Relaxed surfaces of Sr2MgTeO6 (R-3m)

Miller indices refer to the conventional cell with roughly a = 5.7 Å, c = 27.9 Å. A slab's termination, or an adsorbate's site, needn't be the most stable one. Unless it was free, the lattice is the bulk crystal's, which may come from another functional.

A (01-12) slab (6 Mg, 36 O, 12 Sr and 6 Te atoms), relaxed in r2SCAN with the first 20 atoms held:
60
Lattice="5.6532 0 0 0 9.9341 0 0 0 28.7387" pbc="T T F"
Sr 2.827 5.804 12.324
O 0 6.161 12.55
Sr 0 3.31 13.184
O 1.488 0.925 13.264
O 4.165 0.925 13.264
O 2.827 3.336 13.285
Mg 2.827 9.131 13.481
O 1.33 8.03 14.013
O 4.323 8.03 14.013
Te 2.827 1.75 14.369
Te 0 6.717 14.369
O 1.33 5.404 14.726
O 4.323 5.404 14.726
Mg 2.827 4.303 15.257
O 2.827 0.164 15.454
O 1.488 2.574 15.474
O 4.165 2.574 15.474
Sr 0 0.19 15.554
O 0 7.273 16.189
Sr 2.827 7.63 16.415
O 2.827 7.241 8.026
Sr 0 7.477 8.164
O 1.357 2.543 8.669
O 4.296 2.543 8.669
O 0 5.062 8.712
Sr 2.827 4.773 8.754
Mg 0 0.854 8.854
O 1.387 9.403 9.033
O 4.266 9.403 9.033
Te 2.827 8.287 9.647
Te 0 3.363 9.689
O 1.48 7.093 10.346
O 4.173 7.093 10.346
Mg 0 5.869 10.696
O 0 1.728 10.782
Sr 2.827 1.817 10.892
O 1.33 4.181 10.851
O 4.324 4.181 10.851
O 2.827 9.191 11.365
Sr 0 9.204 11.78
Sr 0 4.23 16.959
O 2.827 4.243 17.373
Sr 2.827 1.683 17.847
O 1.33 9.253 17.887
O 4.324 9.253 17.887
O 0 1.772 17.956
Mg 0 7.565 18.043
O 1.48 6.341 18.393
O 4.173 6.341 18.393
Te 0 0.137 19.049
Te 2.827 5.147 19.092
O 1.387 4.031 19.706
O 4.266 4.031 19.706
Mg 0 2.646 19.885
O 0 8.372 20.027
Sr 2.827 8.661 19.985
O 1.357 0.957 20.07
O 4.296 0.957 20.07
Sr 0 5.957 20.575
O 2.827 6.193 20.712
